Relaxed point defects in CaMo2O7 (P21)

Each is one defect in a periodic cell, named by the atoms that it adds and removes. Nearby atoms may have rearranged, and its site needn't be the most stable one. Unless it was free, the lattice is the bulk crystal's, which may come from another functional.

Cu in place of one Ca atom (Ca5CuMo12O42, charge +1), loosely relaxed in r2SCAN:
60
Lattice="6.9899 7.3312 0.0153 -1.4052 7.3312 7.2209 5.5848 -7.3312 7.2362" pbc="T T T"
O 1.299 1.845 0.526
O 5.917 3.898 1.992
O 0.98 -0.206 2.191
O 3.004 3.749 2.255
Mo 4.651 4.331 3.106
O 4.631 6.012 3.312
O 0.965 2.313 3.596
Mo 1.07 0.642 3.798
Mo 7.779 0.849 4.138
O 7.736 2.541 4.09
O 2.703 0.267 4.68
O 4.842 3.557 4.656
O 5.011 10.908 4.676
O 2.584 7.662 4.893
O 6.86 7.506 4.961
O 6.58 0.288 5.29
Mo 3.313 0.046 6.439
Mo 3.429 7.394 6.545
Mo 10.072 -0.004 6.613
O 4.479 6.016 6.628
O 4.314 -1.348 6.765
O 2.326 4.059 6.84
O 2.29 10.519 6.803
Ca 4.628 -3.793 6.934
O 9.264 3.584 6.894
Ca 4.815 3.689 6.94
Ca 4.729 11.024 6.929
O 4.278 1.38 7.007
O 4.522 8.686 7
O 11.161 1.251 7.131
O 6.881 -2.718 7.305
O -0.201 5.457 7.445
O 8.882 7.296 7.428
O 6.905 5.057 7.458
Ca 6.547 7.419 7.457
O 6.976 10.012 7.531
Ca 6.384 -0.027 7.602
Cu -0.192 7.333 7.58
O 8.682 -0.061 7.66
O 2.177 7.228 7.711
Mo 7.915 -4.001 7.847
O 6.849 2.341 7.779
Mo 0.93 4.104 7.843
Mo 7.915 3.719 7.96
O 4.506 -3.36 9.197
O 4.448 3.87 9.21
O 1.536 4.136 9.566
O 8.586 3.953 9.669
O 6.2 7.545 9.725
O 6.094 0.062 10.023
Mo 3.277 4.385 10.394
Mo 10.308 4.416 10.41
O 3.473 6.036 10.693
O 10.387 6.089 10.67
O 6.254 2.4 11.526
Mo 6.405 0.722 11.596
O 3.407 3.496 11.888
O 8.052 7.654 12.111
O 5.417 0.037 12.963
O 9.474 5.798 13.917

Cu in place of one Ca atom (Ca5CuMo12O42, atomic moments summing to 1 μB), loosely relaxed in r2SCAN:
60
Lattice="6.9899 7.3312 0.0153 -1.4052 7.3312 7.2209 5.5848 -7.3312 7.2362" pbc="T T T"
O 5.903 3.878 2.006
O 0.906 -0.154 2.255
O 2.993 3.765 2.309
Mo 4.645 4.332 3.122
O 4.631 6.016 3.3
O 0.91 2.302 3.668
Mo 1.026 0.627 3.848
Mo 7.8 0.799 4.131
O 7.738 2.491 4.062
O 2.693 0.241 4.719
O 4.855 3.574 4.681
O 2.592 7.633 4.902
O 6.823 7.453 5.023
O 6.602 0.235 5.277
Mo 3.287 0.031 6.467
Mo 10.102 0.003 6.622
Mo 3.379 7.396 6.57
O 4.422 6.007 6.695
O 4.292 -1.368 6.769
O 2.328 3.963 6.823
O 2.294 10.625 6.82
O 9.281 3.594 6.886
Ca 4.686 -3.781 6.956
O 4.276 1.358 7.02
Ca 4.777 3.68 6.952
O 4.478 8.69 7.02
Ca 4.751 11.022 6.952
O 11.156 1.285 7.141
O 6.867 -2.584 7.35
O 6.886 5.029 7.437
O -0.152 5.337 7.433
Ca 6.515 7.413 7.433
O 8.862 7.28 7.471
O 6.958 9.898 7.539
Ca 6.389 -0.091 7.6
Cu -0.207 7.337 7.569
O 6.904 -5.347 7.723
O 8.707 -0.073 7.659
O 6.869 2.308 7.726
O 2.104 7.264 7.715
Mo 0.929 3.995 7.833
Mo 7.909 -3.898 7.86
Mo 7.91 3.698 7.93
O 4.478 -3.36 9.209
O 4.457 3.831 9.225
O 1.543 4.066 9.571
O 8.558 3.912 9.652
O 6.223 7.476 9.728
O 6.118 -0.003 9.964
Mo 3.268 4.375 10.38
Mo 10.263 4.412 10.404
O 3.451 6.04 10.617
O 10.303 6.09 10.634
Mo 6.409 0.69 11.543
O 6.247 2.372 11.456
O 3.405 3.543 11.907
O 10.546 3.602 11.923
O 8.075 7.634 12.113
O 5.403 0.059 12.863
O 9.544 5.83 13.946

Cu in place of one Ca atom (Ca11CuMo24O84, charge -1), relaxed in r2SCAN:
120
Lattice="8.3951 -7.3312 -7.2056 8.3951 7.3312 -7.2056 4.1796 0 14.457" pbc="T T T"
O 14.525 -1.256 -11.052
O 12.36 0.278 -9.622
O 16.59 0.126 -9.389
Mo 13.031 0.029 -7.917
O 14.046 -1.378 -7.74
O 12.177 -3.746 -7.592
O 12.139 3.655 -7.609
O 14.108 1.321 -7.423
O 9.706 -2.332 -7.102
Ca 16.251 -0.032 -7.076
O 9.69 5.034 -7.07
O 18.649 -0.099 -6.966
O 11.667 -0.079 -6.863
Ca 9.247 -0.007 -6.921
O 9.781 -5.043 -6.783
O 9.749 2.335 -6.73
Mo 10.77 -3.635 -6.583
Mo 10.759 3.762 -6.559
O 7.32 -3.339 -5.238
O 14.327 -3.326 -5.195
O 7.281 3.917 -5.218
O 11.405 -3.398 -4.847
O 16.1 -0.015 -4.772
O 11.416 4.026 -4.833
O 9.117 -0.025 -4.631
Mo 6.113 -2.901 -4.063
Mo 13.077 -2.911 -4.05
Mo 6.075 4.397 -4.059
Mo 13.122 4.391 -4.047
O 6.164 -1.227 -3.806
O 13.086 -1.234 -3.806
O 9.255 -4.987 -3.523
Mo 9.379 -6.668 -3.357
O 16.265 2.43 -3.39
O 9.283 2.46 -3.318
Mo 16.306 0.746 -3.204
Mo 9.337 0.783 -3.096
O 6.357 -3.738 -2.55
O 13.304 -3.727 -2.52
O 13.31 3.545 -2.527
O 6.315 3.594 -2.526
O 17.972 0.278 -2.408
O 11.029 0.324 -2.302
O 3.963 0.311 -2.207
O 15.08 0.273 -2.049
O 8.136 0.317 -1.921
Mo 18.622 0.001 -0.675
Mo 11.663 0.032 -0.591
Mo 4.696 0.027 -0.531
O 10.755 -3.76 -0.423
O 5.75 -1.37 -0.42
O 12.677 -1.381 -0.441
Ca 6.153 -3.685 -0.284
Ca 13.178 -3.707 -0.254
O 10.753 3.553 -0.341
Ca 13.185 3.629 -0.251
Ca 6.164 3.63 -0.25
O 5.744 1.334 0.02
O 12.723 1.317 -0.045
O 15.319 -2.384 0.087
O 8.318 -2.347 0.072
O 8.293 4.969 0.093
Ca 14.873 -0.044 0.241
O 8.349 -5.058 0.383
Cu 1.222 -0.055 0.359
O 10.283 -0.112 0.436
O 17.221 -0.079 0.353
Ca 7.837 -0.039 0.355
O 3.345 -0.167 0.523
O 15.346 2.3 0.479
Mo 9.361 -3.651 0.59
O 8.38 2.276 0.552
Mo 9.365 3.707 0.676
O 5.928 -3.434 1.989
O 12.888 -3.41 2.019
O 12.893 4.015 2.004
O 9.973 -3.389 2.314
O 0.823 -0.088 2.266
O 9.988 4.023 2.389
O 14.607 -0.097 2.528
O 7.688 -0.081 2.649
Mo 11.645 -2.925 3.145
Mo 11.69 4.437 3.195
O 4.864 -1.274 3.422
O 11.705 -1.244 3.354
O 11.76 6.103 3.487
O 14.795 2.401 3.8
O 7.816 2.403 3.968
Mo 14.84 0.728 4.052
Mo 7.895 0.725 4.189
O 14.604 -4.927 4.306
O 11.81 -3.713 4.69
O 2.675 0.273 4.72
O 11.918 3.557 4.686
O 9.597 0.289 4.972
O 13.639 0.292 5.24
O 6.71 0.246 5.376
Mo 3.268 0.024 6.453
O 4.258 -1.392 6.698
Mo 10.232 0.025 6.688
O 11.084 5.836 6.661
O 11.235 -1.392 6.833
O 9.328 -3.69 6.86
O 9.324 3.411 6.892
O 11.241 -6.019 7.047
Ca 11.799 -3.757 6.969
Ca 11.797 3.646 6.978
O 4.299 1.312 7.052
O 11.318 1.302 7.209
O 6.874 -2.325 7.4
O 8.853 -0.099 7.726
Ca 6.38 -0.034 7.684
O 6.882 2.267 7.786
Mo 7.954 -3.616 7.895
Mo 7.942 3.651 7.894
O 8.597 -3.369 9.613
O 8.547 3.95 9.616
O 6.151 -0.004 9.99
Mo 6.388 0.716 11.582
O 5.364 0.082 12.861

Ag in place of one Ca atom (AgCa5Mo12O42, charge +1), loosely relaxed in r2SCAN:
60
Lattice="6.9899 7.3312 0.0153 -1.4052 7.3312 7.2209 5.5848 -7.3312 7.2362" pbc="T T T"
O 5.867 3.894 1.987
O 0.849 -0.232 2.301
O 2.96 3.856 2.278
Mo 4.635 4.357 3.125
O 4.681 6.034 3.356
O 4.836 -1.298 3.51
O 0.967 2.332 3.644
Mo 1.012 0.663 3.872
O 7.688 2.558 4.029
Mo 7.761 0.868 4.12
O 2.649 0.241 4.717
O 4.81 3.551 4.661
O 5.017 10.885 4.673
O 2.567 7.595 4.894
O 6.803 7.58 5.055
O 6.571 0.307 5.275
Mo 3.282 0.014 6.469
Mo 3.417 7.34 6.548
Mo 10.062 -0.002 6.582
O 4.499 5.983 6.637
O 4.277 -1.39 6.761
O 2.289 4.013 6.833
O 2.253 10.576 6.827
Ca 4.643 -3.824 6.93
O 9.275 3.507 6.882
Ca 4.814 3.655 6.947
Ca 4.699 11.004 6.925
O 4.27 1.339 7.023
O 4.47 8.661 7.012
O 11.207 1.199 7.125
O 6.886 -2.565 7.293
O 6.941 5.032 7.444
O -0.31 5.31 7.41
O 8.869 7.268 7.481
Ca 6.526 7.393 7.479
Ca 6.375 -0.053 7.562
O 8.687 -0.029 7.644
Ag -0.351 7.344 7.556
O 6.995 9.903 7.575
O 2.179 7.138 7.718
O 6.784 -5.303 7.763
O 6.826 2.326 7.76
Mo 0.903 4.03 7.845
Mo 7.882 -3.871 7.86
Mo 7.924 3.677 7.945
O 4.519 -3.383 9.191
O 4.43 3.906 9.205
O 1.517 4.126 9.563
O 8.598 3.896 9.655
O 6.177 7.517 9.73
O 6.135 0.058 9.944
Mo 3.254 4.387 10.398
Mo 10.311 4.384 10.4
O 10.366 6.059 10.648
Mo 6.422 0.701 11.526
O 6.302 2.383 11.474
O 3.403 3.475 11.876
O 8.046 7.716 12.093
O 5.332 0.011 12.802
O 9.412 5.772 13.858

Ag in place of one Ca atom (AgCa11Mo24O84, charge -1), loosely relaxed in r2SCAN:
120
Lattice="8.3951 -7.3312 -7.2056 8.3951 7.3312 -7.2056 4.1796 0 14.457" pbc="T T T"
O 14.526 -1.246 -11.015
O 12.386 0.306 -9.539
O 16.488 0.266 -9.171
Mo 13.036 0.017 -7.831
O 14.04 -1.401 -7.679
O 12.145 -3.787 -7.59
O 12.161 3.533 -7.618
O 14.105 1.293 -7.284
O 9.695 4.912 -7.198
O 9.704 -2.323 -7.124
Ca 16.218 -0.063 -6.923
Ca 9.225 -0.04 -6.909
O 11.666 -0.119 -6.789
O 18.641 -0.139 -6.801
O 9.724 -4.993 -6.736
O 9.766 2.251 -6.714
Mo 10.756 -3.615 -6.568
Mo 10.766 3.682 -6.599
O 14.302 -3.359 -5.207
O 7.3 -3.33 -5.232
O 7.291 3.954 -5.221
O 11.385 4.024 -4.877
O 11.394 -3.35 -4.84
O 9.088 -0.073 -4.632
O 16.044 -0.075 -4.649
O 9.075 7.196 -4.64
Mo 6.083 -2.906 -4.062
Mo 6.08 4.411 -4.057
Mo 13.07 4.424 -4.059
Mo 13.079 -2.911 -4.046
O 6.122 -1.233 -3.801
O 13.132 -1.236 -3.8
O 9.236 -4.941 -3.424
O 9.25 2.435 -3.359
O 16.203 2.428 -3.359
Mo 9.302 -6.615 -3.15
Mo 9.315 0.76 -3.113
Mo 16.25 0.75 -3.119
O 6.321 -3.746 -2.548
O 13.295 -3.741 -2.52
O 6.307 3.583 -2.535
O 13.257 3.573 -2.542
O 11.008 0.318 -2.31
O 17.926 0.299 -2.329
O 3.906 0.252 -2.222
O 15.021 0.302 -1.961
O 8.107 0.304 -1.945
Mo 4.681 -0.012 -0.567
Mo 11.635 0.02 -0.596
Mo 18.57 0.007 -0.601
O 5.734 -1.409 -0.468
O 10.741 -3.807 -0.369
O 12.636 -1.399 -0.446
O 10.733 3.54 -0.375
Ca 6.168 -3.717 -0.271
Ca 13.162 -3.727 -0.25
Ca 6.151 3.596 -0.262
Ca 13.166 3.615 -0.266
O 5.749 1.296 -0.06
O 12.691 1.301 -0.034
O 8.311 -2.374 0.099
O 15.267 -2.381 0.111
O 8.277 4.95 0.09
Ag 0.946 -0.068 0.341
Ca 7.816 -0.063 0.316
Ca 14.82 -0.049 0.303
O 10.25 -0.125 0.426
O 17.173 -0.122 0.421
O 8.343 -5.073 0.493
O 8.357 2.253 0.51
O 15.326 2.289 0.481
O 3.404 -0.198 0.558
Mo 9.347 3.679 0.649
Mo 9.357 -3.663 0.653
O 5.898 -3.368 1.989
O 12.891 -3.367 2.011
O 12.88 3.953 1.998
O 9.982 -3.371 2.368
O 9.971 3.971 2.363
O 7.687 -0.087 2.603
O 14.654 -0.043 2.581
Mo 11.671 -2.909 3.171
Mo 11.667 4.408 3.166
O 4.772 -1.239 3.421
O 11.724 -1.233 3.407
O 11.724 6.081 3.408
O 7.837 2.42 3.875
O 14.793 2.431 3.917
O 14.763 -4.921 3.986
Mo 7.901 0.746 4.125
Mo 14.871 0.752 4.121
O 11.88 -3.727 4.696
O 11.877 3.57 4.684
O 2.613 0.287 4.878
O 9.599 0.312 4.916
O 6.699 0.295 5.305
O 13.659 0.264 5.275
Mo 3.236 0.01 6.586
Mo 10.232 0.023 6.632
O 11.078 5.864 6.725
O 9.314 -3.724 6.843
O 4.246 -1.404 6.751
O 11.236 -1.393 6.779
O 9.301 3.485 6.868
Ca 11.782 -3.758 6.978
Ca 11.762 3.648 6.969
O 11.161 -6 7.148
O 4.292 1.295 7.148
O 11.294 1.304 7.185
O 6.866 -2.344 7.346
Ca 6.402 -0.045 7.59
O 8.846 -0.121 7.656
O 6.904 2.264 7.757
Mo 7.938 -3.627 7.875
Mo 7.928 3.671 7.893
O 8.574 -3.373 9.594
O 8.562 3.97 9.602
O 6.234 -0.086 9.852
Mo 6.415 0.724 11.405
O 5.192 0.257 12.538

Ag in place of one Ca atom (AgCa11Mo24O84, atomic moments summing to 1 μB), relaxed in r2SCAN:
120
Lattice="8.3951 -7.3312 -7.2056 8.3951 7.3312 -7.2056 4.1796 0 14.457" pbc="T T T"
O 14.569 -1.266 -11.054
O 12.389 0.248 -9.595
O 16.555 0.22 -9.297
Mo 13.038 0.021 -7.881
O 14.076 -1.371 -7.697
O 12.144 -3.801 -7.577
O 12.112 3.832 -7.596
O 14.077 1.339 -7.38
O 9.703 -2.372 -7.118
Ca 16.223 -0.026 -6.978
O 9.573 5.115 -7.044
O 18.653 -0.11 -6.893
Ca 9.263 0.003 -6.93
O 11.666 -0.108 -6.841
O 9.796 2.4 -6.794
O 9.722 -5.09 -6.741
Mo 10.745 -3.67 -6.575
Mo 10.722 3.864 -6.569
O 7.321 -3.371 -5.228
O 14.289 -3.359 -5.207
O 7.286 3.89 -5.221
O 11.374 -3.387 -4.864
O 11.358 4.066 -4.846
O 9.174 7.15 -4.804
O 16.033 -0.013 -4.704
O 9.115 0.062 -4.66
Mo 6.108 -2.925 -4.058
Mo 6.085 4.387 -4.063
Mo 13.06 -2.924 -4.049
Mo 13.071 4.421 -4.036
O 6.17 -1.253 -3.796
O 13.095 -1.251 -3.799
O 9.267 -4.984 -3.507
O 16.183 2.473 -3.388
Mo 9.358 -6.652 -3.261
O 9.265 2.513 -3.272
Mo 16.241 0.795 -3.163
Mo 9.333 0.829 -3.103
O 6.333 -3.767 -2.544
O 13.278 -3.755 -2.528
O 13.262 3.547 -2.535
O 6.297 3.582 -2.527
O 17.926 0.355 -2.367
O 3.992 0.277 -2.283
O 11.024 0.352 -2.317
O 15.026 0.33 -1.998
O 8.134 0.321 -1.947
Mo 18.566 0.027 -0.651
Mo 4.758 0.012 -0.601
Mo 11.661 0.034 -0.612
O 5.828 -1.36 -0.497
O 12.681 -1.377 -0.468
O 10.752 -3.782 -0.395
O 10.76 3.594 -0.361
Ca 6.172 -3.68 -0.269
Ca 13.175 -3.698 -0.252
Ca 6.201 3.637 -0.255
Ca 13.183 3.626 -0.255
O 5.785 1.332 -0.077
O 12.705 1.317 -0.039
O 15.34 -2.371 0.081
O 8.334 -2.346 0.121
O 8.301 4.993 0.114
Ag 0.988 0.021 0.336
Ca 7.886 -0.025 0.328
Ca 14.83 -0.043 0.274
O 8.332 -5.051 0.432
O 10.285 -0.126 0.42
O 17.188 0.012 0.4
O 3.475 -0.2 0.517
O 8.391 2.3 0.523
O 15.295 2.299 0.52
Mo 9.369 -3.658 0.633
Mo 9.381 3.727 0.669
O 5.868 -3.376 1.984
O 12.911 -3.379 2.019
O 12.922 4.039 2
O 9.998 -3.412 2.353
O 10.017 4.011 2.382
O 14.63 -0.144 2.554
O 7.685 0.001 2.612
Mo 11.674 -2.943 3.172
Mo 11.711 4.463 3.182
O 11.709 -1.27 3.425
O 11.76 6.135 3.446
O 4.807 -1.249 3.467
O 14.849 2.374 3.781
O 7.848 2.479 3.938
Mo 14.876 0.704 4.061
O 14.687 -4.966 4.235
Mo 7.905 0.8 4.15
O 11.875 -3.769 4.696
O 11.953 3.611 4.687
O 2.639 0.296 4.787
O 9.6 0.332 4.932
O 6.702 0.327 5.324
O 13.669 0.297 5.252
Mo 3.263 0.028 6.518
Mo 10.239 0.034 6.641
O 4.267 -1.381 6.722
O 10.949 5.816 6.665
O 11.207 -1.406 6.786
O 9.316 -3.804 6.86
O 9.301 3.364 6.878
Ca 11.737 -3.76 6.969
Ca 11.729 3.636 6.961
O 11.3 -6.074 7.082
O 4.298 1.314 7.101
O 11.345 1.288 7.176
O 6.904 -2.339 7.349
Ca 6.415 -0.041 7.589
O 8.858 -0.074 7.679
O 6.852 2.281 7.792
Mo 7.942 -3.645 7.893
Mo 7.934 3.647 7.893
O 8.591 -3.362 9.601
O 8.558 3.953 9.608
O 6.215 0.007 9.905
Mo 6.441 0.682 11.499
O 5.322 0.014 12.7

Ta in place of one Mo atom (Ca6Mo11O42Ta, charge +1), loosely relaxed in r2SCAN:
60
Lattice="6.9899 7.3312 0.0153 -1.4052 7.3312 7.2209 5.5848 -7.3312 7.2362" pbc="T T T"
O 5.973 3.821 1.94
O 3.119 3.692 2.572
O 7.751 7.208 2.629
Mo 4.77 4.328 3.118
O 4.736 6.029 3.198
O 0.983 2.508 3.615
O 0.899 5.284 3.629
O 7.858 2.376 3.93
Mo 0.947 0.801 4.054
O 5.113 3.682 4.718
O 2.658 7.389 4.794
O 2.53 0.333 4.935
O 6.641 7.847 5.165
O 6.758 0.161 5.27
Mo 3.365 7.348 6.53
Mo 10.248 0.069 6.554
O 9.448 3.211 6.63
Mo 3.148 0.025 6.688
Ca 4.795 -3.802 6.782
O 2.343 3.68 6.758
O 4.477 6.039 6.833
O 3.671 -1.606 6.919
O 11.586 1.167 6.902
Ca 4.729 3.557 6.894
O 4.285 8.776 6.913
O 7.458 5.255 6.999
Ca 4.896 11.057 6.975
O 4.455 1.126 7.093
O -0.065 5.142 7.326
O 6.829 2.604 7.525
Ca 6.49 7.404 7.507
Ca 6.64 0.206 7.561
O 8.955 0.423 7.637
Mo 8.129 3.771 7.59
O 2.004 7.231 7.584
Ca -0.344 7.574 7.555
O 6.909 9.78 7.619
Mo 0.982 3.821 7.821
O 8.82 7.677 7.764
O 6.104 -2.07 7.937
O 6.736 -4.787 7.986
O 7.594 -2.045 8.033
O 4.586 4.124 9.122
Ta 6.855 -3.461 9.236
O 8.736 4.016 9.349
O 4.698 -3.638 9.37
O 1.66 4.021 9.523
O 6.268 7.27 9.74
O 6.371 0.606 9.837
Mo 10.322 4.396 10.304
Mo 3.357 4.546 10.282
O 10.549 6.064 10.438
O 3.343 6.222 10.506
Mo 6.577 -0.339 11.25
Mo 6.518 8.025 11.302
O 3.67 3.747 11.805
O 10.268 3.721 11.895
O 8.234 7.559 12.034
O 5.429 0.115 12.445
O 9.435 5.793 14.046

Ta in place of one Mo atom (Ca6Mo11O42Ta, charge +3), loosely relaxed in r2SCAN:
60
Lattice="6.9899 7.3312 0.0153 -1.4052 7.3312 7.2209 5.5848 -7.3312 7.2362" pbc="T T T"
O 5.525 3.823 1.901
Ta 1.174 3.54 2.309
O 3.379 5.781 2.456
O 7.617 6.947 2.539
O 2.986 3.034 3.083
Mo 4.331 4.24 3.055
O 0.545 2.219 3.63
O 0.989 5.092 3.75
O 7.677 2.592 3.991
Mo 7.814 7.798 4.013
Mo 7.853 0.907 4.077
O 5.026 4.449 4.604
O 2.498 0.163 4.742
O 2.829 7.275 4.835
O 6.611 7.327 5.128
O 6.692 0.28 5.221
Mo 3.347 0.061 6.449
Mo 10.208 0.094 6.461
Mo 3.383 7.474 6.623
O 2.466 3.932 6.652
Ca 4.78 -3.773 6.783
O 4.394 -1.297 6.806
O 4.332 1.456 6.812
O 9.431 3.585 6.791
O 11.489 1.22 6.947
Ca 4.875 3.832 6.914
O 4.343 8.907 6.878
Ca 4.99 11.134 6.961
O 4.454 6.183 7.085
O 7.13 5.194 7.256
O -0.036 5.174 7.364
Ca 6.465 0.263 7.474
O 8.841 0.274 7.494
O 9.009 7.371 7.549
Ca -0.389 7.544 7.468
Ca 6.569 7.468 7.536
O 7.108 9.799 7.451
O 6.894 2.534 7.588
O 1.965 7.478 7.604
Mo 1.114 3.885 7.73
Mo 8.046 3.825 7.793
O 6.725 -4.783 8.044
O 6.905 -2.04 8.306
O 8.241 -2.365 8.405
O 4.703 4.063 9.167
O 4.758 -3.39 9.26
O 1.759 3.974 9.443
O 8.717 4.049 9.536
O 6.22 7.534 9.719
O 6.499 0.385 9.816
Mo 3.433 4.461 10.295
Mo 10.352 4.476 10.354
O 3.407 6.128 10.572
O 10.469 6.133 10.589
Mo 6.76 -0.477 11.266
O 3.671 3.633 11.815
O 10.473 3.713 11.885
O 8.193 7.77 11.978
O 5.593 0.034 12.406
O 9.479 5.829 13.866

Ta in place of one Mo atom (Ca6Mo11O42Ta, atomic moments summing to 0.8 μB), loosely relaxed in r2SCAN:
60
Lattice="6.9899 7.3312 0.0153 -1.4052 7.3312 7.2209 5.5848 -7.3312 7.2362" pbc="T T T"
O 5.885 3.938 1.989
O 2.972 3.895 2.343
O 7.644 7.341 2.499
Mo 4.661 4.378 3.149
O 4.697 6.053 3.383
O 7.83 2.428 3.862
O 0.704 2.635 3.907
Ta 0.879 0.771 4.101
O 4.889 3.566 4.679
O 2.603 0.34 4.929
O 2.602 7.645 4.886
O 6.661 0.306 5.268
O 6.575 7.696 5.308
Mo 3.233 0.029 6.633
Mo 10.221 0.013 6.61
Mo 3.237 7.349 6.597
O 4.242 -1.389 6.766
O 2.327 3.517 6.827
O 9.325 3.556 6.836
O 4.238 5.929 6.764
Ca 4.762 -3.714 6.939
Ca 4.766 3.611 6.954
Ca 4.766 10.94 6.951
O 11.278 1.304 7.143
O 4.3 1.303 7.196
O 4.282 8.635 7.17
O 6.881 -2.358 7.321
O -0.11 4.95 7.29
O 6.878 4.962 7.321
Ca 6.413 -0.049 7.523
Ca -0.581 7.265 7.479
Ca 6.405 7.271 7.542
O 8.842 -0.124 7.641
O 1.846 7.203 7.61
O 6.931 -5.058 7.667
O 6.95 2.268 7.721
O 8.837 7.204 7.669
O 6.932 9.597 7.747
Mo 7.943 -3.65 7.844
Mo 0.953 3.68 7.864
Mo 7.95 3.688 7.872
O 4.51 -3.375 9.201
O 4.502 3.966 9.208
O 1.592 3.989 9.57
O 8.595 3.971 9.583
O 6.293 -0.067 9.787
O 6.255 7.253 9.809
Mo 3.287 4.432 10.368
Mo 10.288 4.415 10.382
O 3.354 6.107 10.605
O 10.352 6.089 10.619
O 6.435 2.437 11.07
Mo 6.499 0.761 11.312
Mo 6.477 8.084 11.328
O 3.499 3.61 11.894
O 10.513 3.595 11.91
O 8.169 7.621 12.121
O 5.269 0.301 12.456
O 7.923 3.562 14.041
O 9.832 5.933 13.988

Ta in place of one Mo atom (Ca6Mo11O42Ta, charge +2, atomic moments summing to 0.8 μB), loosely relaxed in r2SCAN:
60
Lattice="6.9899 7.3312 0.0153 -1.4052 7.3312 7.2209 5.5848 -7.3312 7.2362" pbc="T T T"
O 5.532 4.409 1.914
Ta 1.227 3.537 2.186
O 7.663 6.994 2.455
O 3.049 3.167 2.865
Mo 4.355 4.431 3.185
O 3.461 5.957 3.205
O 1.021 5.103 3.508
O 0.713 2.227 3.608
O 7.733 2.631 3.878
Mo 7.874 7.803 3.949
Mo 7.803 0.942 3.996
O 2.543 0.115 4.716
O 5.097 4.133 4.718
O 4.922 10.892 4.732
O 6.654 7.356 5.065
O 2.925 7.603 5.055
O 6.652 0.383 5.189
Mo 10.162 0.025 6.323
Mo 3.317 0.054 6.448
O 2.428 3.951 6.661
Ca 4.714 -3.834 6.833
O 4.304 -1.34 6.81
O 11.477 1.118 6.777
O 4.333 1.422 6.837
Mo 3.384 7.535 6.812
O 9.382 3.527 6.857
Ca 4.831 3.829 6.95
O 4.446 6.176 7.109
Ca 4.913 11.153 7.068
O 4.38 8.924 7.213
O -0.1 5.179 7.325
Ca -0.363 7.539 7.323
O 8.829 0.225 7.401
Ca 6.464 0.277 7.441
O 7.151 5.209 7.363
O 8.961 7.417 7.525
Ca 6.545 7.492 7.477
O 7.107 9.817 7.522
O 6.837 2.541 7.639
Mo 1.075 3.932 7.738
O 1.929 7.429 7.748
Mo 8.017 3.802 7.877
O 6.619 -4.869 7.974
O 6.694 -2.126 8.015
O 7.971 -2.534 8.087
O 4.664 4.011 9.229
O 4.702 -3.513 9.297
O 1.716 4.089 9.452
O 8.701 3.958 9.621
O 6.115 7.556 9.656
O 6.795 0.414 9.771
Mo 3.396 4.486 10.327
Mo 10.361 4.346 10.443
O 3.469 6.152 10.592
O 10.466 6.003 10.697
Mo 7.118 -0.537 11.154
O 3.57 3.656 11.855
O 8.131 7.737 11.85
O 5.92 -0.11 12.317
O 9.371 5.739 13.655

N in place of one O atom (Ca6Mo12NO41, charge +1), loosely relaxed in r2SCAN:
60
Lattice="6.9899 7.3312 0.0153 -1.4052 7.3312 7.2209 5.5848 -7.3312 7.2362" pbc="T T T"
O 5.839 3.925 2.002
O 2.891 4.074 2.255
O 7.585 7.577 2.564
Mo 4.591 4.49 3.083
O 4.731 6.174 3.224
O 4.579 -1.225 3.342
O 7.961 2.564 3.982
Mo 7.94 0.884 4.182
Mo 7.462 8.172 4.176
N 6.422 9.788 4.195
O 4.765 3.75 4.653
O 5.204 9.943 4.841
O 2.222 0.937 4.902
O 2.648 7.598 4.958
O 6.61 7.142 5.23
O 6.702 0.471 5.334
O 3.806 -1.332 6.314
Mo 3.077 0.233 6.439
Mo 10.264 0.05 6.631
Ca 4.658 -3.597 6.7
O 2.332 3.513 6.691
Mo 3.242 7.279 6.68
O 4.374 5.948 6.817
Ca 4.835 3.587 6.927
O 9.296 3.49 7.018
Ca 4.716 10.945 7.011
O 4.352 1.267 7.076
O 11.316 1.36 7.127
O 6.761 -2.317 7.162
O -0.136 4.952 7.16
O 4.168 8.627 7.295
Ca -0.535 7.315 7.426
O 6.87 9.594 7.518
O 7.092 -5.041 7.58
Ca 6.462 0.022 7.555
O 8.813 7.449 7.627
Mo 7.913 -3.525 7.739
O 8.878 -0.084 7.661
Mo 0.927 3.661 7.688
O 1.842 6.992 7.652
Ca 6.397 7.242 7.67
O 6.932 2.309 7.886
O 7.126 5.024 7.873
Mo 8.065 3.6 8.212
O 4.803 -3.489 8.981
O 4.443 4.069 9.108
O 1.52 3.94 9.405
O 6.361 -0.138 9.834
O 9.087 3.629 9.817
O 6.238 7.431 9.873
Mo 3.177 4.444 10.241
Mo 10.858 3.841 10.457
O 6.681 2.433 10.901
O 11.063 5.338 11.174
Mo 6.607 0.781 11.297
O 3.41 3.534 11.711
O 8.223 7.63 12.134
O 5.325 0.504 12.441
O 7.93 3.781 13.972
O 9.899 5.987 14.029
